Relaxed surfaces of Ag13Te (P3)

Miller indices refer to the conventional cell with roughly a = 5.0 Å, c = 24.3 Å. A slab's termination, or an adsorbate's site, needn't be the most stable one. Unless it was free, the lattice is the bulk crystal's, which may come from another functional.

A (0001) slab (26 Ag and 2 Te atoms), relaxed in r2SCAN+rVV10 with the first 18 atoms held:
28
Lattice="4.9736 0 0 -2.4868 4.3073 0 0 0 35.825" pbc="T T F"
Ag 3.304 0.002 11.97
Ag 0.836 1.445 11.97
Ag 3.32 2.861 11.97
Ag 0 0 14.308
Ag 0 2.872 14.344
Ag 2.487 1.436 14.351
Ag 1.651 0 16.7
Ag -0.826 1.43 16.7
Ag 1.661 2.878 16.7
Ag 0.829 1.441 19.067
Ag -1.653 2.869 19.067
Ag 0.824 4.304 19.067
Ag 0 0 21.417
Ag 2.487 1.436 21.43
Ag 0 2.872 21.454
Ag 1.65 0.006 23.796
Ag 4.144 1.426 23.796
Ag 1.667 2.876 23.796
Te 0 0 7.152
Ag 0 2.872 7.283
Ag 1.661 0.014 9.622
Ag 4.131 1.431 9.622
Ag 1.668 2.862 9.622
Ag 0.816 1.424 26.143
Ag -1.662 2.888 26.143
Ag 0.845 4.302 26.143
Ag 2.487 1.436 28.484
Te 0 2.872 28.611

A (2-1-13) slab (130 Ag and 10 Te atoms), relaxed in r2SCAN+rVV10 with the first 32 atoms held:
140
Lattice="8.6145 0 0 4.3073 25.4674 0 0 0 24.8065" pbc="T T F"
Ag 2.872 11.606 10.461
Te 8.615 11.648 10.473
Ag 2.882 5.468 12.036
Ag 5.728 5.466 12.044
Ag 1.436 7.996 11.955
Te 7.179 8.081 11.982
Ag 4.313 2.98 12.144
Ag 8.619 5.461 12.061
Ag 8.615 0.46 12.248
Ag 1.426 2.978 12.151
Ag 7.183 2.975 12.161
Ag 2.872 0.496 12.259
Ag 5.743 0.473 12.252
Ag 8.611 23.439 12.348
Ag 4.307 20.935 12.445
Ag 5.748 23.438 12.351
Ag 11.484 23.437 12.357
Ag 8.615 18.403 12.543
Ag 7.185 20.932 12.455
Ag 10.044 20.932 12.454
Ag 4.309 15.927 12.64
Ag 5.743 18.444 12.556
Ag 11.486 18.437 12.554
Ag 5.755 13.438 12.741
Ag 7.168 15.923 12.655
Ag 10.059 15.922 12.657
Ag 7.179 10.878 12.838
Ag 2.853 13.434 12.751
Ag 8.621 13.428 12.771
Te 4.307 10.919 12.851
Ag 5.743 7.267 14.333
Te 2.872 7.352 14.359
Te 7.056 9.16 7.082
Ag 5.676 6.756 7.252
Ag 8.614 6.783 7.257
Ag 1.409 4.349 7.36
Ag 4.29 4.342 7.366
Ag 7.16 4.324 7.389
Ag 2.838 6.753 7.351
Ag 2.854 1.886 7.5
Ag 5.729 1.876 7.478
Ag 8.604 1.878 7.478
Ag 5.732 24.883 7.581
Ag 8.602 24.885 7.581
Ag 11.475 24.881 7.588
Ag 4.295 22.419 7.679
Ag 7.167 22.422 7.682
Ag 10.034 22.418 7.684
Ag 8.588 19.938 7.792
Ag 5.728 19.958 7.782
Ag 11.468 19.956 7.785
Ag 4.288 17.494 7.89
Ag 7.118 17.469 7.887
Ag 10.028 17.504 7.891
Te 3.991 12.565 7.958
Ag 5.711 14.956 7.991
Ag 2.792 15.09 7.97
Ag 8.564 15.081 8.028
Ag 6.398 11.731 8.856
Ag 8.741 8.826 9.311
Ag 5.8 8.764 9.544
Ag 7.176 6.165 9.647
Te 2.949 8.781 9.608
Ag 1.407 6.145 9.676
Ag 4.318 6.174 9.695
Ag 2.864 3.676 9.788
Ag 5.725 3.704 9.765
Ag 8.61 3.69 9.765
Ag 1.424 1.194 9.873
Ag 4.306 1.193 9.872
Ag 7.169 1.219 9.879
Ag 4.295 24.179 9.972
Ag 7.168 24.18 9.979
Ag 10.054 24.175 9.976
Ag 5.733 21.683 10.072
Ag 8.605 21.698 10.075
Ag 11.485 21.676 10.073
Ag 4.304 19.17 10.182
Ag 7.169 19.19 10.176
Ag 10.038 19.206 10.181
Ag 7.152 14.168 10.329
Ag 10.053 14.197 10.339
Ag 2.853 16.69 10.286
Ag 5.736 16.66 10.274
Ag 8.604 16.697 10.289
Ag 4.303 14.139 10.385
Ag 7.176 4.716 14.408
Ag 2.867 2.211 14.515
Ag 5.723 2.222 14.522
Ag 8.615 2.23 14.528
Ag 1.429 4.729 14.469
Ag 4.29 4.731 14.457
Ag 5.738 25.184 14.626
Ag 8.607 25.171 14.625
Ag 11.482 25.198 14.621
Ag 8.643 7.242 14.712
Ag 4.301 22.696 14.729
Ag 7.173 22.679 14.728
Ag 10.05 22.69 14.731
Ag 5.731 20.195 14.828
Ag 8.615 20.198 14.823
Ag 11.49 20.196 14.83
Ag 4.306 17.687 14.924
Ag 7.174 17.711 14.929
Ag 10.051 17.715 14.93
Ag 2.862 15.216 15.033
Ag 5.754 15.208 15.035
Ag 8.613 15.22 15.007
Te 8.78 10.18 15.132
Ag 7.148 12.702 15.123
Ag 10.088 12.747 15.113
Ag 4.32 12.737 15.157
Ag 3.626 9.968 15.393
Ag 6.438 9.636 16.39
Ag 2.828 3.83 16.774
Ag 5.668 3.88 16.809
Ag 8.584 3.931 16.805
Te 6.925 6.412 16.82
Ag 1.386 1.438 16.92
Ag 4.298 1.424 16.917
Ag 7.155 1.432 16.908
Ag 4.293 24.431 17.018
Ag 7.162 24.446 17.011
Ag 10.036 24.426 17.019
Ag 5.735 21.964 17.12
Ag 8.604 21.965 17.118
Ag 11.479 21.963 17.124
Ag 4.302 19.5 17.217
Ag 7.175 19.501 17.219
Ag 10.043 19.502 17.221
Ag 5.741 17.044 17.331
Ag 8.614 17.033 17.301
Ag 11.477 17.042 17.325
Ag 8.606 12.149 17.44
Ag 4.303 14.605 17.388
Ag 7.179 14.579 17.421
Ag 10.044 14.572 17.431
Ag 2.831 12.162 17.522
Ag 5.77 12.182 17.584
Te 4.284 9.889 18.058

A (2-1-12) slab (130 Ag and 10 Te atoms), relaxed in r2SCAN+rVV10 with the first 56 atoms held:
140
Lattice="8.6145 0 0 0 24.853 0 0 0 27.1944" pbc="T T F"
Ag 1.43 21.864 11.332
Ag 4.307 21.866 11.322
Ag 7.185 21.864 11.332
Ag 0 19.355 11.662
Ag 2.872 19.391 11.669
Ag 5.743 19.398 11.671
Ag 1.445 16.897 12.013
Ag 4.309 16.9 11.995
Ag 7.168 16.897 12.01
Ag 1.436 8.94 12.073
Te 7.179 9.027 12.091
Ag 2.853 14.43 12.345
Ag 5.755 14.432 12.334
Ag 0.005 6.427 12.42
Ag 2.882 6.432 12.395
Ag 5.728 6.43 12.403
Ag 0.007 14.426 12.365
Ag 1.426 3.964 12.748
Ag 4.313 3.965 12.741
Te 4.307 11.936 12.685
Ag 7.179 11.893 12.676
Ag 7.183 3.962 12.758
Ag 0 1.467 13.085
Ag 2.872 1.504 13.092
Ag 5.743 1.48 13.088
Ag 1.441 23.852 13.426
Ag 4.304 23.853 13.422
Ag 7.176 23.851 13.432
Ag 0 21.369 13.758
Ag 2.878 21.367 13.769
Ag 5.737 21.367 13.769
Ag 1.436 18.9 14.107
Ag 4.307 18.858 14.099
Ag 7.179 18.893 14.106
Ag 0.002 16.403 14.432
Ag 2.861 16.4 14.447
Ag 5.752 16.399 14.45
Ag 5.743 8.442 14.509
Te 2.872 8.529 14.527
Ag 1.421 5.932 14.84
Ag 7.189 5.934 14.832
Ag 1.448 13.934 14.77
Ag 4.314 13.928 14.802
Ag 7.16 13.932 14.782
Ag 4.312 5.929 14.857
Te 0 11.438 15.121
Ag 2.872 11.396 15.113
Ag 0.006 3.468 15.177
Ag 2.876 3.464 15.194
Ag 5.733 3.466 15.184
Ag 1.436 0.983 15.524
Ag 4.307 0.97 15.521
Ag 7.179 1.006 15.529
Ag 2.869 23.353 15.868
Ag 5.748 23.354 15.863
Ag 8.611 23.355 15.859
Te 7.037 9.406 7.028
Ag 5.657 7.115 7.506
Ag 0.01 7.183 7.499
Ag 2.841 7.182 7.603
Ag 1.413 4.795 7.863
Ag 4.278 4.766 7.866
Ag 7.165 4.754 7.882
Ag 2.852 2.358 8.227
Ag 5.729 2.351 8.206
Ag 8.61 2.354 8.205
Ag 1.428 24.775 8.545
Ag 4.298 24.778 8.544
Ag 7.171 24.779 8.551
Ag 2.865 22.344 8.881
Ag 5.734 22.341 8.882
Ag 8.608 22.341 8.879
Ag 0.207 9.597 9.161
Ag 1.429 19.903 9.217
Ag 4.288 19.885 9.224
Ag 7.168 19.902 9.219
Ag 5.724 17.469 9.55
Ag 5.904 9.358 9.584
Ag 2.821 17.434 9.553
Ag 8.605 17.452 9.554
Te 2.965 9.502 9.685
Ag 7.192 6.841 9.95
Ag 1.411 14.939 9.919
Ag 4.256 15.052 9.928
Ag 7.098 15.072 9.869
Ag 1.412 6.89 9.975
Ag 4.312 6.881 9.999
Te 8.238 12.522 10.045
Ag 0.004 4.423 10.308
Ag 2.861 4.409 10.334
Ag 5.724 4.429 10.307
Ag 1.426 1.947 10.657
Ag 4.305 1.942 10.653
Ag 7.171 1.973 10.658
Ag 2.865 24.333 10.997
Ag 5.748 24.335 10.995
Ag 8.605 24.341 10.991
Ag 2.093 11.997 11.051
Ag 0.631 8.345 16.096
Ag 1.423 20.882 16.199
Ag 4.308 20.888 16.194
Ag 7.185 20.878 16.201
Ag 2.864 18.423 16.538
Ag 5.745 18.424 16.537
Ag 8.612 18.387 16.535
Ag 1.44 15.935 16.883
Ag 7.167 15.929 16.878
Ag 4.306 15.961 16.853
Te 6.805 7.884 17.132
Ag 2.844 13.489 17.211
Ag 5.777 13.498 17.2
Ag 2.829 5.319 17.258
Ag 5.672 5.304 17.314
Ag 8.595 5.425 17.268
Ag 0.014 13.462 17.267
Te 4.518 10.971 17.434
Ag 1.391 2.934 17.641
Ag 4.293 2.902 17.644
Ag 7.171 2.917 17.637
Ag 7.828 10.65 17.683
Ag 2.857 0.484 17.968
Ag 5.734 0.466 17.976
Ag 8.608 0.467 17.973
Ag 1.432 22.878 18.31
Ag 4.3 22.88 18.31
Ag 7.174 22.881 18.313
Ag 2.042 10.911 18.466
Ag 2.868 20.443 18.647
Ag 5.738 20.448 18.649
Ag 8.609 20.443 18.643
Ag 1.43 18.021 18.99
Ag 4.31 18.011 18.965
Ag 7.165 18.017 18.982
Ag 2.876 15.609 19.329
Ag 5.733 15.568 19.33
Ag 8.595 15.619 19.284
Ag 4.281 13.168 19.563
Ag 7.127 13.18 19.662
Ag 1.449 13.312 19.801
Te 0.022 10.967 20.296

A (2-1-11) slab (130 Ag and 10 Te atoms), relaxed in r2SCAN+rVV10 with the first 78 atoms held:
140
Lattice="8.6145 0 0 4.3073 24.4769 0 0 0 29.5543" pbc="T T F"
Ag 1.436 2.766 11.426
Ag 4.307 2.753 11.425
Ag 7.179 2.79 11.428
Ag 2.853 15.325 11.872
Ag 5.755 15.326 11.861
Ag 8.621 15.323 11.893
Ag 2.869 0.33 12.015
Ag 5.748 0.331 12.01
Ag 8.611 0.331 12.006
Ag 10.05 9.835 12.148
Te 7.179 9.924 12.157
Ag 7.179 12.834 12.454
Te 4.307 12.877 12.459
Ag 5.737 22.369 12.598
Ag 8.615 22.37 12.588
Ag 11.492 22.369 12.598
Ag 2.882 7.372 12.718
Ag 5.728 7.371 12.726
Ag 8.619 7.369 12.744
Ag 4.307 19.905 13.176
Ag 7.179 19.941 13.18
Ag 10.05 19.948 13.181
Ag 1.426 4.951 13.315
Ag 4.313 4.952 13.307
Ag 7.183 4.95 13.325
Ag 5.752 17.494 13.77
Ag 8.616 17.496 13.752
Ag 11.475 17.494 13.768
Ag 2.872 2.537 13.902
Ag 5.743 2.514 13.9
Ag 8.615 2.5 13.899
Ag 7.16 15.072 14.346
Ag 10.062 15.073 14.335
Ag 4.314 15.07 14.367
Ag 1.441 0.078 14.484
Ag 4.304 0.079 14.48
Ag 7.176 0.078 14.489
Ag 5.743 9.583 14.622
Te 2.872 9.671 14.631
Ag 2.872 12.581 14.928
Te 8.615 12.624 14.932
Ag 4.307 22.117 15.062
Ag 7.185 22.116 15.072
Ag 10.044 22.116 15.072
Ag 1.421 7.118 15.2
Ag 4.312 7.116 15.218
Ag 7.189 7.119 15.192
Ag 5.743 19.696 15.655
Ag 8.615 19.653 15.65
Ag 11.486 19.689 15.654
Ag 2.876 4.698 15.799
Ag 5.733 4.699 15.789
Ag 8.62 4.699 15.781
Ag 4.309 17.243 16.226
Ag 7.168 17.242 16.241
Ag 10.059 17.241 16.244
Ag 4.307 2.248 16.372
Ag 1.436 2.261 16.374
Ag 7.179 2.285 16.376
Ag 2.853 14.82 16.82
Ag 5.755 14.821 16.809
Ag 8.621 14.817 16.841
Ag 4.304 24.303 16.954
Ag 7.176 24.302 16.963
Ag 10.056 24.302 16.958
Ag 10.05 9.33 17.096
Te 7.179 9.418 17.105
Ag 7.179 12.329 17.402
Te 4.307 12.372 17.406
Ag 5.737 21.864 17.546
Ag 8.615 21.865 17.536
Ag 11.492 21.864 17.546
Ag 2.882 6.866 17.666
Ag 5.728 6.865 17.674
Ag 8.619 6.864 17.692
Ag 4.307 19.4 18.124
Ag 7.179 19.436 18.128
Ag 10.05 19.443 18.129
Te 7.2 9.8 7.12
Ag 8.59 7.435 7.7
Ag 5.687 7.559 7.787
Ag 2.832 7.61 7.867
Ag 1.432 5.218 8.374
Ag 7.15 5.177 8.398
Ag 4.289 5.254 8.371
Ag 9.519 9.915 8.503
Ag 8.614 2.85 8.952
Ag 2.868 2.867 8.971
Ag 5.724 2.85 8.957
Ag 1.435 0.482 9.54
Ag 4.301 0.48 9.537
Ag 7.176 0.485 9.544
Ag 5.984 9.965 9.592
Te 3.112 10.217 9.961
Ag 4.307 22.568 10.118
Ag 7.18 22.57 10.121
Ag 10.048 22.569 10.123
Ag 7.207 7.515 10.236
Ag 1.415 7.578 10.255
Ag 4.31 7.599 10.274
Ag 8.613 20.143 10.71
Ag 5.748 20.167 10.698
Ag 11.483 20.165 10.699
Ag 5.722 5.182 10.84
Ag 8.626 5.167 10.834
Ag 2.87 5.166 10.863
Ag 7.166 17.732 11.285
Ag 10.063 17.732 11.289
Ag 4.31 17.754 11.283
Ag 7.18 4.441 18.27
Ag 1.425 4.456 18.271
Ag 4.319 4.457 18.269
Ag 5.77 17.033 18.713
Ag 8.632 17.018 18.686
Ag 11.476 17.012 18.708
Ag 2.873 2.046 18.844
Ag 5.74 2.025 18.856
Ag 8.616 2.025 18.855
Ag 7.192 14.606 19.292
Ag 10.08 14.58 19.285
Ag 4.364 14.677 19.313
Ag 5.745 24.095 19.433
Ag 8.612 24.096 19.432
Ag 11.488 24.097 19.435
Te 9.007 11.919 19.532
Ag 3.184 12.22 20.01
Ag 4.308 21.698 20.009
Ag 7.184 21.701 20.015
Ag 10.05 21.707 20.015
Ag 5.751 19.335 20.609
Ag 8.63 19.313 20.581
Ag 11.478 19.326 20.597
Ag 6.799 12.248 21.004
Ag 4.307 16.989 21.144
Ag 10.069 16.911 21.179
Ag 7.202 16.968 21.167
Ag 8.628 14.578 21.696
Ag 2.87 14.588 21.769
Ag 5.782 14.732 21.825
Te 4.49 12.364 22.423

A (2-1-12) slab (130 Ag and 10 Te atoms), relaxed in r2SCAN+rVV10 with the first 53 atoms held:
140
Lattice="8.6145 0 0 0 24.853 0 0 0 26.2581" pbc="T T F"
Ag 1.441 23.852 11.067
Ag 4.304 23.853 11.063
Ag 7.176 23.851 11.073
Ag 0 21.369 11.4
Ag 2.878 21.367 11.41
Ag 5.737 21.367 11.41
Ag 1.436 18.9 11.749
Ag 4.307 18.858 11.74
Ag 7.179 18.893 11.747
Ag 0.002 16.403 12.073
Ag 2.861 16.4 12.088
Ag 5.752 16.399 12.091
Ag 5.743 8.442 12.151
Te 2.872 8.529 12.169
Ag 1.448 13.934 12.412
Ag 4.314 13.928 12.443
Ag 7.16 13.932 12.423
Ag 1.421 5.932 12.481
Ag 4.312 5.929 12.498
Ag 7.189 5.934 12.473
Ag 0.006 3.468 12.818
Ag 2.876 3.464 12.835
Ag 5.733 3.466 12.826
Te 0 11.438 12.763
Ag 2.872 11.396 12.754
Ag 1.436 0.983 13.165
Ag 4.307 0.97 13.163
Ag 7.179 1.006 13.17
Ag 2.869 23.353 13.509
Ag 5.748 23.354 13.504
Ag 8.611 23.355 13.5
Ag 1.43 20.869 13.846
Ag 4.307 20.871 13.836
Ag 7.185 20.869 13.846
Ag 0 18.36 14.176
Ag 2.872 18.395 14.184
Ag 5.743 18.402 14.185
Ag 1.445 15.901 14.528
Ag 4.309 15.905 14.509
Ag 7.168 15.902 14.525
Ag 1.436 7.945 14.587
Te 7.179 8.032 14.605
Ag 5.755 13.437 14.848
Ag 0.005 5.431 14.935
Ag 2.882 5.436 14.909
Ag 5.728 5.435 14.918
Ag 0.007 13.43 14.88
Ag 2.853 13.434 14.859
Te 4.307 10.94 15.199
Ag 7.179 10.898 15.19
Ag 1.426 2.969 15.262
Ag 4.313 2.97 15.255
Ag 7.183 2.967 15.272
Te 2.754 9.115 7.181
Ag 2.844 17.448 7.297
Ag 0.006 17.491 7.295
Ag 5.736 17.507 7.297
Ag 7.124 15.108 7.542
Ag 1.366 6.758 7.587
Ag 4.307 6.787 7.584
Te 8.395 12.642 7.572
Ag 1.457 14.984 7.558
Ag 4.304 15.083 7.6
Ag 7.149 6.768 7.687
Ag 5.718 4.377 7.924
Ag 8.598 4.37 7.936
Ag 2.858 4.355 7.96
Ag 1.424 1.932 8.277
Ag 4.303 1.93 8.275
Ag 7.166 1.941 8.301
Ag 5.742 24.349 8.616
Ag 2.866 24.351 8.623
Ag 8.61 24.352 8.616
Ag 2.037 11.932 8.903
Ag 4.304 21.919 8.945
Ag 1.434 21.909 8.951
Ag 7.18 21.913 8.954
Ag 2.881 19.47 9.244
Ag 0.002 19.467 9.275
Ag 5.735 19.49 9.256
Ag 4.452 9.027 9.421
Ag 1.508 9.01 9.67
Te 7.268 8.995 9.741
Ag 1.443 16.963 9.669
Ag 4.318 16.974 9.673
Ag 7.169 16.98 9.673
Ag 2.872 6.406 10.028
Ag 5.787 14.422 9.968
Ag 0.034 14.466 10
Ag 2.89 14.459 9.976
Ag 0.015 6.419 10.077
Ag 5.71 6.378 10.055
Ag 7.624 11.857 10.161
Te 4.371 11.899 10.347
Ag 4.304 3.946 10.385
Ag 7.173 3.937 10.405
Ag 1.42 3.962 10.381
Ag 0.001 1.47 10.731
Ag 2.867 1.494 10.733
Ag 5.732 1.47 10.73
Ag 4.333 7.954 14.931
Ag 2.872 0.492 15.594
Ag 5.743 0.479 15.6
Ag 8.609 0.473 15.596
Ag 1.436 22.867 15.936
Ag 4.304 22.861 15.933
Ag 7.175 22.852 15.933
Ag 0 20.383 16.266
Ag 2.869 20.388 16.269
Ag 5.733 20.383 16.27
Ag 2.037 10.234 16.535
Ag 1.433 17.902 16.593
Ag 4.292 17.878 16.586
Ag 7.166 17.901 16.596
Ag 2.82 15.411 17.039
Ag 8.606 15.443 16.979
Ag 5.707 15.456 17.047
Te 2.649 7.344 17.164
Ag 7.141 4.799 17.335
Ag 1.411 12.958 17.303
Ag 4.261 13.057 17.264
Ag 7.094 13.107 17.314
Ag 1.368 4.838 17.378
Ag 4.301 4.876 17.361
Ag 0.001 2.405 17.716
Ag 2.855 2.409 17.709
Ag 5.705 2.415 17.719
Te 8.345 10.758 17.807
Ag 7.168 24.83 18.043
Ag 1.428 24.811 18.057
Ag 4.299 24.817 18.05
Ag 2.865 22.371 18.379
Ag 5.739 22.371 18.376
Ag 8.607 22.374 18.375
Ag 1.427 19.934 18.723
Ag 4.301 19.935 18.711
Ag 7.178 19.936 18.72
Ag 2.867 17.492 18.967
Ag 5.735 17.51 18.983
Ag 8.61 17.483 18.956

A (2-1-13) slab (130 Ag and 10 Te atoms), relaxed in r2SCAN+rVV10 with the first 56 atoms held:
140
Lattice="8.6145 0 0 4.3073 25.4674 0 0 0 26.1996" pbc="T T F"
Ag 7.189 6.197 11.644
Ag 5.743 8.724 11.563
Te 2.872 8.809 11.589
Ag 1.421 6.194 11.652
Ag 4.312 6.189 11.669
Ag 2.876 3.704 11.769
Ag 5.733 3.707 11.759
Ag 8.62 3.709 11.752
Ag 1.436 1.202 11.86
Ag 4.307 1.189 11.856
Ag 7.179 1.224 11.866
Ag 4.304 24.168 11.955
Ag 7.176 24.165 11.964
Ag 10.056 24.167 11.959
Ag 5.737 21.66 12.062
Ag 8.615 21.663 12.052
Ag 11.492 21.66 12.062
Ag 8.616 16.656 12.248
Ag 4.307 19.131 12.151
Ag 7.179 19.166 12.161
Ag 10.05 19.172 12.164
Ag 10.062 14.166 12.348
Ag 2.861 16.651 12.262
Ag 5.752 16.65 12.265
Ag 2.872 11.606 12.446
Ag 4.314 14.157 12.379
Ag 7.16 14.163 12.359
Te 8.615 11.648 12.459
Ag 1.436 7.996 13.941
Ag 2.882 5.468 14.022
Ag 5.728 5.466 14.03
Ag 8.619 5.461 14.046
Te 7.179 8.081 13.967
Ag 1.426 2.978 14.137
Ag 4.313 2.98 14.13
Ag 7.183 2.975 14.146
Ag 2.872 0.496 14.244
Ag 5.743 0.473 14.237
Ag 8.615 0.46 14.233
Ag 5.748 23.438 14.337
Ag 8.611 23.439 14.333
Ag 11.484 23.437 14.342
Ag 4.307 20.935 14.43
Ag 7.185 20.932 14.44
Ag 10.044 20.932 14.44
Ag 5.743 18.444 14.541
Ag 8.615 18.403 14.529
Ag 11.486 18.437 14.539
Ag 4.309 15.927 14.625
Ag 7.168 15.923 14.64
Ag 10.059 15.922 14.643
Ag 2.853 13.434 14.737
Ag 5.755 13.438 14.726
Te 4.307 10.919 14.837
Ag 7.179 10.878 14.824
Ag 8.621 13.428 14.757
Ag 2.871 0.117 7.296
Ag 5.741 0.103 7.287
Ag 8.611 0.104 7.285
Ag 5.739 23.121 7.303
Ag 8.611 23.12 7.294
Ag 11.488 23.119 7.311
Ag 4.304 20.648 7.405
Ag 7.177 20.673 7.4
Ag 10.049 20.671 7.394
Ag 5.765 18.204 7.494
Ag 8.613 18.207 7.505
Ag 11.459 18.198 7.495
Te 8.586 13.284 7.61
Ag 7.144 15.74 7.6
Ag 10.067 15.732 7.611
Ag 4.312 15.812 7.638
Te 6.874 9.274 9.013
Ag 4.276 4.405 9.346
Ag 2.822 6.827 9.32
Ag 5.672 6.784 9.256
Ag 8.575 6.905 9.272
Ag 2.852 1.977 9.439
Ag 5.728 1.967 9.418
Ag 8.606 1.963 9.416
Ag 1.393 4.437 9.352
Ag 7.169 4.402 9.397
Ag 5.742 24.93 9.612
Ag 8.609 24.934 9.61
Ag 11.479 24.937 9.616
Ag 4.307 22.422 9.694
Ag 7.182 22.412 9.694
Ag 10.042 22.41 9.69
Ag 10.135 12.383 9.812
Ag 5.743 19.926 9.787
Ag 8.612 19.897 9.792
Ag 11.485 19.927 9.788
Ag 7.265 12.182 9.929
Ag 2.885 14.923 9.941
Ag 5.759 14.891 9.948
Ag 4.309 17.431 9.897
Ag 7.166 17.404 9.889
Ag 10.064 17.41 9.891
Ag 8.609 14.905 10.014
Te 4.35 12.385 10.077
Ag 9.243 9.49 10.249
Ag 2.017 10.171 16.078
Ag 5.834 7.244 16.333
Te 2.913 7.338 16.307
Ag 4.319 4.701 16.435
Ag 7.205 4.716 16.381
Ag 2.868 2.205 16.489
Ag 5.738 2.198 16.496
Ag 8.629 2.227 16.504
Ag 1.442 4.772 16.455
Ag 5.74 25.144 16.584
Ag 8.606 25.135 16.582
Ag 11.489 25.155 16.585
Ag 8.719 7.408 16.81
Ag 5.733 20.169 16.83
Ag 8.614 20.177 16.821
Ag 11.481 20.175 16.831
Ag 4.306 22.625 16.759
Ag 7.172 22.619 16.777
Ag 10.05 22.628 16.764
Ag 4.291 17.706 16.908
Ag 7.171 17.721 16.929
Ag 10.041 17.718 16.933
Ag 2.833 15.241 17.049
Ag 8.604 15.265 16.995
Ag 10.019 12.763 17.133
Ag 4.262 12.851 17.077
Ag 7.106 12.878 17.138
Ag 5.718 15.272 17.055
Te 8.327 10.424 17.441
Ag 2.845 3.831 18.74
Ag 5.688 3.866 18.781
Ag 8.611 3.93 18.785
Te 6.995 6.348 18.788
Ag 4.317 1.436 18.889
Ag 7.171 1.433 18.881
Ag 1.39 1.455 18.896
Ag 4.304 24.445 18.901
Ag 10.041 24.444 18.902
Ag 7.166 24.494 18.905

A (11-21) slab (130 Ag and 10 Te atoms), relaxed in r2SCAN+rVV10 with the first 56 atoms held:
140
Lattice="8.6145 0 0 -4.3073 24.4769 0 0 0 26.8282" pbc="T T F"
Ag 1.436 10.846 11.092
Te -1.436 10.934 11.082
Ag -2.863 18.674 11.132
Ag 0.002 18.673 11.114
Ag 2.861 18.674 11.13
Ag -1.43 23.464 11.473
Ag 1.43 23.464 11.473
Ag 4.307 23.463 11.462
Ag 1.436 3.777 11.813
Ag 4.307 3.764 11.815
Ag 7.179 3.8 11.811
Ag 2.882 8.548 12.148
Ag 5.728 8.549 12.156
Ag 0.005 8.551 12.174
Ag -1.454 16.419 12.186
Ag 1.448 16.418 12.174
Ag 4.314 16.421 12.206
Ag -2.872 21.212 12.533
Ag 0 21.169 12.537
Ag 2.872 21.205 12.533
Ag -0.003 1.509 12.874
Ag 2.869 1.51 12.883
Ag 5.748 1.51 12.878
Ag 1.426 6.299 13.222
Ag 4.313 6.298 13.214
Ag 7.183 6.3 13.231
Te 0 14.14 13.255
Ag 2.872 14.097 13.259
Ag 5.743 11.099 13.565
Te 2.872 11.187 13.556
Ag -1.446 18.927 13.603
Ag 1.445 18.927 13.606
Ag 4.309 18.925 13.588
Ag -2.878 23.717 13.947
Ag 0 23.716 13.936
Ag 2.878 23.717 13.947
Ag 0 4.016 14.289
Ag 5.743 4.03 14.287
Ag 2.872 4.053 14.285
Ag -1.426 8.801 14.622
Ag 1.421 8.802 14.63
Ag 4.312 8.804 14.648
Ag -2.859 16.671 14.648
Ag 0.007 16.674 14.68
Ag 2.853 16.672 14.66
Ag 4.307 21.421 15.011
Ag -1.436 21.457 15.007
Ag 1.436 21.464 15.007
Ag 4.304 1.762 15.348
Ag 1.441 1.763 15.352
Ag 7.176 1.763 15.357
Ag 0.006 6.55 15.688
Ag 2.876 6.552 15.705
Ag 5.733 6.551 15.695
Ag -1.436 14.35 15.733
Te 4.307 14.393 15.729
Ag -0.033 7.913 7.32
Ag 5.725 7.919 7.306
Ag 2.857 8.005 7.345
Ag -2.859 20.722 7.667
Ag 0.008 20.703 7.676
Ag 2.891 20.737 7.665
Ag -0.002 1.021 7.994
Ag 2.87 1.026 8
Ag 5.743 1.016 7.995
Te -0.911 14.295 8.111
Ag 1.44 5.732 8.266
Ag 4.273 5.745 8.267
Ag 7.167 5.75 8.316
Te 2.442 10.771 8.48
Ag -1.445 18.463 8.643
Ag 1.477 18.504 8.638
Ag 4.34 18.471 8.655
Ag -2.872 23.233 8.93
Ag -0.007 23.238 8.918
Ag 2.877 23.243 8.935
Ag -0.009 3.523 9.285
Ag 2.868 3.522 9.292
Ag 5.734 3.526 9.269
Ag 1.479 13.638 9.39
Ag -2.804 16.109 9.63
Ag 0.071 16.292 9.648
Ag 2.877 16.27 9.612
Ag 1.394 8.314 9.705
Ag 4.299 8.31 9.71
Ag 7.137 8.36 9.674
Ag 4.722 11.078 9.907
Ag -1.429 20.99 10.075
Ag 1.439 21.021 10.071
Ag 4.309 20.984 10.081
Ag 1.434 1.272 10.41
Ag 4.309 1.271 10.408
Ag 7.173 1.273 10.411
Te 3.986 13.933 10.634
Ag 5.726 6.029 10.746
Ag -0.005 6.053 10.742
Ag 2.863 6.034 10.758
Ag -1.163 13.82 10.782
Ag 1.342 11.394 15.876
Te -1.698 11.351 16.098
Ag -2.867 19.205 16.073
Ag 0.007 19.176 16.07
Ag 2.837 19.159 16.085
Ag -1.438 23.965 16.413
Ag 1.436 23.97 16.411
Ag 4.306 23.969 16.406
Ag 1.437 4.232 16.747
Ag 4.308 4.22 16.746
Ag 7.181 4.244 16.74
Ag 4.258 11.528 16.991
Ag 1.454 16.757 17.119
Ag -1.484 16.955 17.096
Ag 2.895 8.954 17.164
Ag 5.733 8.986 17.181
Ag 0.036 9.067 17.189
Ag 4.283 16.897 17.156
Ag 2.152 13.837 17.36
Ag -2.88 21.734 17.538
Ag -0.002 21.725 17.512
Ag 2.872 21.717 17.518
Ag -0.003 2.001 17.888
Ag 2.872 2 17.906
Ag 5.745 1.999 17.896
Ag 1.418 6.759 18.178
Ag 4.331 6.752 18.18
Ag 7.194 6.775 18.169
Te -0.264 14.702 18.345
Ag 4.303 19.513 18.496
Te 2.014 11.172 18.558
Ag -1.427 19.549 18.56
Ag 1.415 19.53 18.551
Ag -2.875 24.228 18.83
Ag -0.001 24.212 18.822
Ag 2.875 24.213 18.826
Ag 2.876 4.534 19.142
Ag 0 4.512 19.154
Ag 5.752 4.517 19.153
Ag 0 17.328 19.468
Ag -2.89 17.363 19.506
Ag 2.872 17.361 19.51
